Relaxed surfaces of AuAs3 (I-42d)

Miller indices refer to the conventional cell with roughly a = 5.8 Å, c = 11.1 Å. A slab's termination, or an adsorbate's site, needn't be the most stable one. Unless it was free, the lattice is the bulk crystal's, which may come from another functional.

A (001) slab (36 As and 12 Au atoms), relaxed in r2SCAN+rVV10 with the first 24 atoms held:
48
Lattice="8.2257 0 0 0 8.2257 0 0 0 29.849" pbc="T T F"
Au 2.056 2.056 11.372
As 6.169 2.056 11.372
As 2.056 6.169 11.372
Au 6.169 6.169 11.372
As 4.114 2.058 12.793
As 8.224 2.055 12.793
As 0.002 6.171 12.793
As 4.111 6.168 12.793
As 0 0 14.214
Au 4.113 0 14.214
Au 0 4.113 14.214
As 4.113 4.113 14.214
As 2.055 0.002 15.635
As 2.058 4.111 15.635
As 6.168 4.114 15.635
As 6.171 8.224 15.635
As 2.056 2.056 17.056
Au 6.169 2.056 17.056
Au 2.056 6.169 17.056
As 6.169 6.169 17.056
As 0.002 2.058 18.477
As 4.111 2.055 18.477
As 4.114 6.171 18.477
As 8.224 6.168 18.477
As 3.288 2.025 7.254
As 0.84 2.085 7.259
As 7.386 6.141 7.259
As 4.937 6.201 7.254
Au 0 0 8.33
Au 4.113 4.113 8.335
As 4.113 0 8.613
As 0 4.113 8.61
As 6.221 0.042 9.952
As 6.123 4.071 9.954
As 2.103 4.154 9.954
As 2.005 8.184 9.952
As 4.113 0 19.817
Au 0 0 19.942
As 0 4.113 19.905
Au 4.113 4.113 19.961
As 2.114 0.031 21.315
As 6.112 8.195 21.315
As 6.228 3.934 21.369
As 1.998 4.292 21.369
Au 3.265 2.196 22.077
Au 4.961 6.03 22.077
As 5.68 1.918 22.693
As 2.546 6.307 22.693

A (001) slab (36 As and 12 Au atoms), relaxed in r2SCAN+rVV10:
48
Lattice="5.8164 0 0 0 11.6328 0 0 0 31.2698" pbc="T T F"
As 0.903 4.966 7.413
As 4.915 6.683 7.416
As 5.55 3.039 8.406
As 0.274 8.604 8.416
Au 2.909 5.822 8.644
Au 2.91 0.002 9.11
As 1.336 1.704 9.817
As 4.492 9.944 9.829
As 4.277 4.295 10.067
As 1.542 7.34 10.077
As -0.001 0.018 11.172
As 5.811 5.82 11.399
Au 2.81 2.85 11.5
Au 2.999 8.808 11.497
As 4.408 1.432 12.734
As 1.4 10.224 12.731
As 4.407 7.259 12.848
As 1.394 4.387 12.853
As 2.906 0.001 14.143
As 2.894 5.832 14.227
Au 0.011 8.797 14.245
Au 5.793 2.857 14.269
As 1.472 1.41 15.63
As 4.337 4.362 15.635
As 1.472 7.315 15.64
As 4.285 10.179 15.635
As 2.894 2.893 17.043
Au 5.793 5.867 17.001
Au 0.011 11.561 17.025
As 2.906 8.724 17.126
As 4.407 1.466 18.422
As 1.394 4.338 18.417
As 4.408 7.293 18.536
As 1.4 10.133 18.538
Au 2.81 5.875 19.77
Au 2.999 11.549 19.773
As 5.811 2.905 19.871
As -0.001 8.707 20.098
As 1.542 1.385 21.193
As 4.277 4.429 21.202
As 4.492 10.413 21.44
As 1.336 7.02 21.453
Au 2.91 8.723 22.16
Au 2.909 2.903 22.626
As 0.274 0.121 22.854
As 5.55 5.686 22.864
As 4.915 2.041 23.854
As 0.903 3.759 23.857

A (211) slab (30 As and 10 Au atoms), relaxed in r2SCAN+rVV10 with the first 14 atoms held:
40
Lattice="7.0153 0 0 -0.2183 10.8087 0 0 0 26.5822" pbc="T T F"
As 5.756 3.069 11.228
As 6.797 9.244 11.547
As 4.441 10.012 11.865
Au 5.701 5.38 12.181
As 3.343 6.151 12.5
Au 4.604 1.516 12.815
As 2.247 2.288 13.131
As 3.289 8.461 13.449
As 0.934 9.231 13.764
As 2.193 4.598 14.083
As 6.853 5.366 14.401
Au 1.096 0.734 14.717
As 5.754 1.505 15.036
Au 6.797 7.679 15.351
As 5.251 4.945 7.458
As 4.404 1.187 7.619
Au 0.457 4.151 7.962
As 5.581 7.219 8.402
Au 6.544 0.515 8.58
As 3.334 7.931 8.846
As 4.544 3.145 9.029
Au 3.688 10.335 9.447
As 2.263 3.963 9.537
As 1.17 10.798 10.039
Au 2.192 6.364 10.321
As 6.765 6.956 10.562
As 1.096 2.304 10.955
As 4.484 8.448 15.66
As 5.673 3.831 16.005
As 3.288 4.478 16.382
As 4.409 10.713 16.672
As 2.18 0.544 16.995
Au 3.556 6.759 17.294
As 1.164 7.602 17.399
Au 1.633 2.915 17.549
As 6.557 3.979 18.297
As 1.085 9.692 18.651
As 5.608 9.973 18.844
As 0.027 6.3 19.081
As 4.941 7.603 19.207

A (112) slab (24 As and 8 Au atoms), relaxed in r2SCAN+rVV10 with the first 16 atoms held:
32
Lattice="7.0153 0 0 0 8.2257 0 0 0 25.0499" pbc="T T F"
As 1.043 2.058 10.442
As 4.549 4.114 10.444
As 1.041 6.168 10.444
As 4.55 8.224 10.442
Au 2.193 0 11.276
Au 5.701 2.056 11.276
As 2.193 4.113 11.276
As 5.701 6.169 11.276
As 2.137 0.002 13.776
As 5.645 2.055 13.776
As 2.139 4.111 13.774
As 5.647 6.171 13.774
As 6.797 0 14.608
As 3.289 2.056 14.608
Au 6.797 4.113 14.608
Au 3.289 6.169 14.608
As 6.94 0.089 7.082
As 3.432 1.968 7.082
As 0.048 4.176 7.144
As 3.556 6.106 7.144
As 1.088 2.137 7.98
Au 4.728 3.97 7.951
Au 1.221 6.312 7.951
As 4.595 8.145 7.98
As 6.782 0.008 17.102
As 3.274 2.048 17.102
As 6.485 4.331 17.104
As 2.977 5.951 17.104
Au 0.815 2.293 17.322
Au 4.322 7.989 17.322
As 4.239 4.087 18.146
As 0.731 6.195 18.146

A (114) slab (30 As and 10 Au atoms), relaxed in r2SCAN+rVV10 with the first 16 atoms held:
40
Lattice="8.2257 0 0 4.1128 9.9981 0 0 0 24.7423" pbc="T T F"
As 2.056 3.307 10.618
Au 6.169 3.307 10.618
As 6.168 5.808 10.617
As 10.284 5.805 10.619
As 4.113 6.614 11.787
Au 8.226 6.614 11.787
As 4.111 9.113 11.788
As 8.227 9.115 11.786
As 2.055 2.424 12.955
As 6.171 2.422 12.956
Au 6.169 9.921 12.956
As 10.282 9.921 12.956
Au 4.113 3.231 14.125
As 8.226 3.231 14.125
As 4.114 5.731 14.124
As 8.224 5.729 14.125
As 4.467 6.256 6.843
As 8.292 6.075 7.245
As 8.905 3.753 7.383
Au 3.152 4.313 7.69
Au 10.548 6.885 8.144
As 6.348 9.249 8.186
As 10.376 9.316 8.218
As 6.219 6.796 8.393
As 4.106 2.579 9.333
As 8.252 2.559 9.423
Au 4.266 9.973 9.428
As 8.329 9.986 9.437
As 6.303 8.983 15.284
As 10.208 8.961 15.264
Au 10.25 6.419 15.364
As 6.132 6.462 15.396
Au 0.011 0.007 15.873
As 4.317 2.151 16.392
As 8.431 2.408 16.454
As 8.274 9.701 16.622
Au 6.385 3.613 17.093
As 2.821 5.438 17.542
As 2.375 3.052 17.583
As 5.267 5.72 17.649

A (102) slab (36 As and 12 Au atoms), relaxed in r2SCAN+rVV10:
48
Lattice="5.8164 0 0 0 16.2641 0 0 0 24.3854" pbc="T T F"
As 1.416 12.707 6.788
As 1.362 3.774 7.141
As 3.069 14.42 7.122
As 3.088 2.017 7.201
As 1.509 8.273 7.233
As 1.604 0.107 7.303
Au 2.338 6.008 7.552
Au 2.331 10.571 7.642
Au 0.104 12.205 8.88
As 4.395 6.007 8.955
As 0.037 8.119 9.121
As 4.349 10.216 9.079
As 4.425 14.182 9.144
Au 5.773 0.016 9.202
As 0.024 3.934 9.198
As 4.303 1.986 9.344
As 1.513 12.102 11.041
Au 3.092 6.063 11.061
As 1.522 16.183 11.137
As 1.523 4.071 11.207
As 1.463 8.002 11.212
As 2.941 10.046 11.158
As 2.982 14.125 11.193
Au 2.866 1.976 11.426
Au 5.774 12.114 12.959
As 0.033 4.044 13.227
As 4.371 6.088 13.173
As 4.431 10.019 13.179
As 4.43 14.171 13.249
As 0.073 16.229 13.192
As 4.421 1.988 13.344
Au 0.184 8.027 13.325
As 1.395 12.104 15.041
As 2.932 10.156 15.188
Au 2.865 14.074 15.183
As 1.517 16.172 15.241
As 1.441 3.874 15.306
As 2.945 5.971 15.265
As 1.487 8.082 15.431
Au 3.012 1.885 15.506
Au 5.24 3.518 16.743
Au 5.246 8.082 16.833
As 4.512 13.983 17.082
As 4.418 5.817 17.153
As 4.271 10.316 17.244
As 0.179 12.073 17.184
As 0.161 15.934 17.263
As 4.324 1.382 17.597

A (100) slab (24 As and 8 Au atoms), relaxed in r2SCAN+rVV10 with the first 12 atoms held:
32
Lattice="5.8164 0 0 0 11.3665 0 0 0 25.8528" pbc="T T F"
Au 0 0 11.472
Au 2.908 2.842 11.472
As 0 5.683 11.472
As 2.908 8.525 11.472
As 1.454 1.421 12.929
As 4.365 4.262 12.926
As 1.454 7.104 12.924
As 4.36 9.946 12.926
As 2.908 0 14.381
As 0 2.842 14.381
Au 2.908 5.683 14.381
Au 0 8.525 14.381
As 3.885 3.547 7.014
As 2.065 1.858 7.184
As 3.369 0.051 8.358
As 5.792 2.774 8.561
Au 3.293 5.22 8.699
Au 0.175 8.688 9.458
As 1.365 4.279 9.996
As 4.318 7.043 9.986
As 1.823 10.339 10.017
As 4.416 1.42 10.055
As 1.086 4.656 15.836
As 4.309 7.103 15.798
As 4.407 1.36 15.867
As 1.543 9.962 15.857
Au 2.733 3.004 16.395
Au 5.432 10.903 17.154
As 2.932 8.458 17.292
As 5.356 5.734 17.495
As 0.843 7.541 18.669
As 4.84 9.23 18.839

A (110) slab (18 As and 6 Au atoms), relaxed in r2SCAN+rVV10:
24
Lattice="7.0153 0 0 -2.1929 6.6638 0 0 0 24.5052" pbc="T T F"
As -0.964 6.03 7.031
As 3.565 2.284 7.114
As 1.471 6.531 7.064
Au 5.568 3.646 7.485
As 0.045 2.523 9.117
Au 2.444 3.25 9.073
As 4.829 6.637 9.098
As 2.438 5.794 9.206
As -1.011 5.837 11.148
As 3.539 2.482 11.176
As -1.093 3.334 11.195
Au 1.391 6.66 11.291
Au -2.117 6.66 13.214
As 0.031 2.482 13.329
As 2.414 3.334 13.311
As 2.497 5.837 13.358
As -1.07 5.794 15.3
As 3.552 2.523 15.389
Au -1.064 3.25 15.432
As 1.322 6.637 15.407
Au 2.06 3.646 17.02
As 0.058 2.284 17.392
As -2.036 6.531 17.441
As 2.544 6.03 17.474

A (111) slab (36 As and 12 Au atoms), relaxed in r2SCAN+rVV10 with the first 20 atoms held:
48
Lattice="8.2257 0 0 -4.1128 12.0877 0 0 0 25.3404" pbc="T T F"
Au 0 6.744 10.495
As 4.113 6.744 10.495
As 0.002 2.036 10.977
As 4.111 2.035 10.98
As 2.056 3.372 11.462
Au 6.169 3.372 11.462
As -2.055 10.751 11.947
As 2.055 10.752 11.944
Au 0 0 12.429
As 4.113 0 12.429
As -0.002 7.379 12.914
As 4.114 7.38 12.911
As -2.056 8.716 13.396
Au 2.056 8.716 13.396
As 2.055 4.009 13.878
As 6.171 4.008 13.881
As 0 5.344 14.363
Au 4.113 5.344 14.363
As -0.002 0.636 14.848
As 4.114 0.637 14.845
As -0.423 3.187 7.125
As 4.033 2.912 7.291
As -2.507 12.06 7.641
As 5.789 4.493 7.701
Au 1.83 3.875 7.919
As 1.867 12.005 8.142
As -0.232 1.265 8.636
Au 3.63 0.851 8.774
As 4.113 8.798 9.029
As -0.067 8.792 9.098
Au -2.048 10.392 9.44
As 1.987 10.027 9.599
As 2.004 5.355 9.945
As 6.15 5.373 9.994
Au 2.085 2.009 15.422
As 6.158 2.007 15.358
As 2.384 9.184 15.849
As -2.017 9.53 15.768
Au 0.314 10.461 15.759
As 4.196 10.797 16.474
Au -2.03 7.235 16.723
As 4.087 5.965 16.759
As 0.166 6.082 16.75
As 2.217 7.342 17.512
Au -0.139 3.782 17.641
As 5.95 2.52 17.764
As 2.131 2.781 17.76
As 4.097 4.068 18.334

A (312) slab (36 As and 12 Au atoms), relaxed in r2SCAN+rVV10 with the first 20 atoms held:
48
Lattice="7.0153 0 0 -2.6295 15.6616 0 0 0 24.721" pbc="T T F"
As 1.152 1.789 10.609
As 2.247 5.706 10.61
As 3.343 9.62 10.613
As 4.441 13.533 10.611
Au 0 0 11.923
Au 1.096 3.915 11.923
As 2.193 7.831 11.923
As 3.289 11.746 11.923
As 4.658 0.711 12.36
As 5.754 4.624 12.362
As -0.163 8.538 12.361
As 0.934 12.455 12.359
As 4.604 2.835 13.673
As 5.701 6.751 13.673
Au -0.218 10.666 13.673
Au 0.878 14.582 13.673
As 2.248 3.542 14.111
As 3.345 7.459 14.108
As 4.44 11.377 14.11
As -1.479 15.291 14.112
As -1.483 15.5 7.491
As 2.019 3.822 7.618
As 0.429 2.01 8.32
As 1.321 6.259 8.457
As -0.662 11.036 8.453
As 4.116 3.145 8.632
Au 3.361 14.673 8.587
As 0.722 14.841 8.855
As -0.967 6.793 9.075
Au 1.473 10.223 9.245
Au 4.713 5.06 10.15
Au -1.139 9.106 10.098
As -0.272 12.75 10.108
As 3.451 1.287 10.199
Au 1.82 5.738 15.109
Au 3.395 9.549 15.459
As 4.353 13.4 15.458
As 1.265 1.647 15.559
As 5.907 2.334 15.782
As 0.966 10.178 15.833
As 1.83 13.626 15.821
As -0.268 6.846 15.925
Au 4.868 0.254 16.32
Au 5.988 4.639 16.368
As -0.299 8.849 17.383
As 0.868 12.02 17.402
As 4.613 10.08 17.615
As -1.622 12.415 17.566

A (101) slab (36 As and 12 Au atoms), relaxed in r2SCAN+rVV10 with the first 22 atoms held:
48
Lattice="7.0153 0 0 -2.1929 10.5862 0 0 0 29.7536" pbc="T T F"
As -0.054 1.622 11.639
As 2.358 6.915 11.639
Au 4.604 1.098 12.288
Au 0 6.391 12.288
As 3.454 3.223 12.935
As -1.15 8.516 12.935
Au 1.096 2.696 13.582
Au 3.508 7.989 13.582
As -0.055 4.819 14.232
As 2.356 10.112 14.232
As 4.604 4.294 14.877
As 0 9.587 14.877
As 1.041 1.121 15.524
As 3.452 6.414 15.524
As 5.701 0.599 16.171
As 1.096 5.892 16.171
As 4.55 2.721 16.817
As -0.054 8.014 16.817
Au 2.193 2.197 17.466
Au 4.604 7.49 17.466
As 1.043 4.321 18.113
As 3.454 9.614 18.113
As 5.949 2.691 7.587
As 1.967 6.328 7.918
Au 6.6 0.406 8.077
Au -0.234 7.137 8.649
Au 3.894 1.937 8.798
As 2.258 3.983 9.038
As 4.99 8.85 9.055
As 2.55 8.139 9.53
As -0.098 3.275 9.721
As 3.477 0.015 10.287
As 5.823 5.419 10.307
As 3.51 4.845 11.026
As -1.023 10.1 10.984
Au 1.098 9.13 18.749
Au 5.678 3.758 18.837
As 2.185 0.681 19.4
As 4.514 5.935 19.424
As 6.829 0.182 20.027
As 2.166 5.287 20.086
As 0.687 7.317 20.5
As 5.62 2.236 20.819
As 3.264 1.6 21.425
As 5.492 6.874 21.502
Au 2.502 8.447 21.628
As 1.968 3.593 21.801
As 4.764 9.218 21.97

A (213) slab (30 As and 10 Au atoms), relaxed in r2SCAN+rVV10 with the first 16 atoms held:
40
Lattice="7.0153 0 0 2.4112 12.7805 0 0 0 25.2095" pbc="T T F"
Au 4.604 11.043 10.594
As 4.549 2.452 10.864
Au 5.701 0.248 11.13
As 1.041 4.434 11.399
As 2.193 2.233 11.666
As 4.55 6.42 11.933
As 5.701 4.219 12.202
As 8.058 8.408 12.47
Au 2.193 6.204 12.738
As 4.549 10.393 13.008
Au 5.701 8.189 13.274
As 8.056 12.375 13.543
As 2.193 10.175 13.811
As 2.139 1.581 14.077
As 5.701 12.16 14.347
As 5.647 3.569 14.614
As 4.215 6.097 7.621
As 3.526 1.555 8.06
As 1.07 1.686 8.253
Au 2.018 5.606 8.549
As 7.448 7.587 8.71
Au 4.444 3.937 8.824
As 7.26 3.895 9.033
As 3.686 9.208 9.191
As 6.432 12.388 9.342
As 5.098 7.182 9.601
As 8.457 9.247 10.166
As 1.007 0.502 10.378
Au 3.199 3.718 14.89
Au 6.852 1.264 15.106
As 1.788 5.69 15.174
As 5.33 7.28 15.614
As 6.597 5.216 16.206
As 2.079 9.388 16.21
Au 6.498 9.298 16.38
As 3.08 7.158 16.687
As 6.173 11.731 16.705
Au 3.776 11.041 16.903
As 5.212 0.995 17.112
As 0.459 0.532 17.502

A (103) slab (48 As and 16 Au atoms), relaxed in r2SCAN+rVV10 with the first 22 atoms held:
64
Lattice="10.8109 0 0 3.1293 11.204 0 0 0 26.9188" pbc="T T F"
As 3.736 3.486 11.474
As 5.301 9.088 11.474
As 5.264 1.549 11.872
As 6.828 7.151 11.872
As 7.575 2.411 12.269
As 9.139 8.013 12.269
As 9.105 0.477 12.666
As 10.669 6.079 12.666
As 0.604 1.341 13.064
As 2.168 6.943 13.064
Au 3.699 5.006 13.459
Au 5.264 10.608 13.459
As 4.447 0.27 13.856
As 6.011 5.872 13.856
Au 7.54 3.933 14.253
Au 9.105 9.535 14.253
As 9.853 4.797 14.649
As 11.418 10.399 14.649
As 11.381 2.86 15.047
As 12.945 8.462 15.047
As 2.881 3.722 15.444
As 4.446 9.324 15.444
As 4.627 3.521 7.4
As 11.076 7.936 8.035
As 6.231 7.704 8.123
As 8.238 1.873 8.228
Au 8.638 7.84 8.195
Au 2.792 2.131 8.259
Au 5.761 1.612 8.491
As 11.652 5.649 8.603
As 12.944 11.167 8.597
As 3.019 6.605 9.016
As 1.199 0.713 9.445
As 6.105 9.984 9.38
As 4.528 4.736 9.487
As 6.768 5.87 9.667
Au 10.193 9.019 10.15
As 8.508 10.972 10.084
Au 8.665 3.251 10.166
As 10.668 4.612 10.639
As 12.343 10.063 10.684
Au 3.077 8.066 11.013
Au 1.398 2.702 11.084
As 4.367 1.775 15.842
As 5.969 7.402 15.847
As 6.604 2.82 16.269
As 8.135 8.542 16.326
Au 9.427 6.453 16.409
Au 8.142 0.903 16.499
As 10.427 1.714 17.052
As 12.419 7.485 17.438
Au 4.079 10.785 17.444
Au 2.937 5.212 17.502
As 3.328 0.533 17.712
As 5.206 6.239 17.872
As 6.524 4.231 18.306
As 7.927 9.883 18.404
As 10.109 10.905 18.408
As 8.746 5.191 18.486
As 2.83 9.076 18.844
Au 2.75 2.574 18.917
As 10.199 3.305 18.927
As 11.257 8.911 19.168
As 1.393 4.523 19.436

A (101) slab (36 As and 12 Au atoms), relaxed in r2SCAN+rVV10 with the first 24 atoms held:
48
Lattice="7.0153 0 0 -2.1929 10.5862 0 0 0 30.4009" pbc="T T F"
Au 4.604 1.098 11.641
Au 0 6.391 11.641
As 3.454 3.223 12.288
As -1.15 8.516 12.288
Au 1.096 2.696 12.935
Au 3.508 7.989 12.935
As -0.055 4.819 13.584
As 2.356 10.112 13.584
As 4.604 4.294 14.23
As 0 9.587 14.23
As 1.041 1.121 14.877
As 3.452 6.414 14.877
As 5.701 0.599 15.524
As 1.096 5.892 15.524
As 4.55 2.721 16.169
As -0.054 8.014 16.169
Au 2.193 2.197 16.819
Au 4.604 7.49 16.819
As 1.043 4.321 17.466
As 3.454 9.614 17.466
Au 5.701 3.795 18.113
Au 1.096 9.088 18.113
As 2.137 0.624 18.762
As 4.549 5.917 18.762
As 1.521 6.665 7.493
As 2.058 4.324 8.29
Au -0.739 7.308 8.275
As 4.713 9.16 8.448
As -0.121 3.202 8.885
As 2.428 8.285 9.197
As 1.283 10.499 9.603
As 5.845 5.275 9.711
As 3.477 4.825 10.324
As -1.057 10.145 10.369
As -0.034 1.746 10.935
As 2.383 6.837 11.146
As 6.822 0.109 19.435
As 2.175 5.323 19.413
As 5.443 2.131 20.032
As 0.93 7.408 19.956
As 3.176 1.434 20.837
As -1.374 6.986 20.781
As 1.941 3.587 21.232
Au 2.672 8.388 21.285
As 4.9 9.281 21.461
Au -0.592 3.792 21.631
Au 3.753 4.76 22.341
As -1.154 5.854 22.897
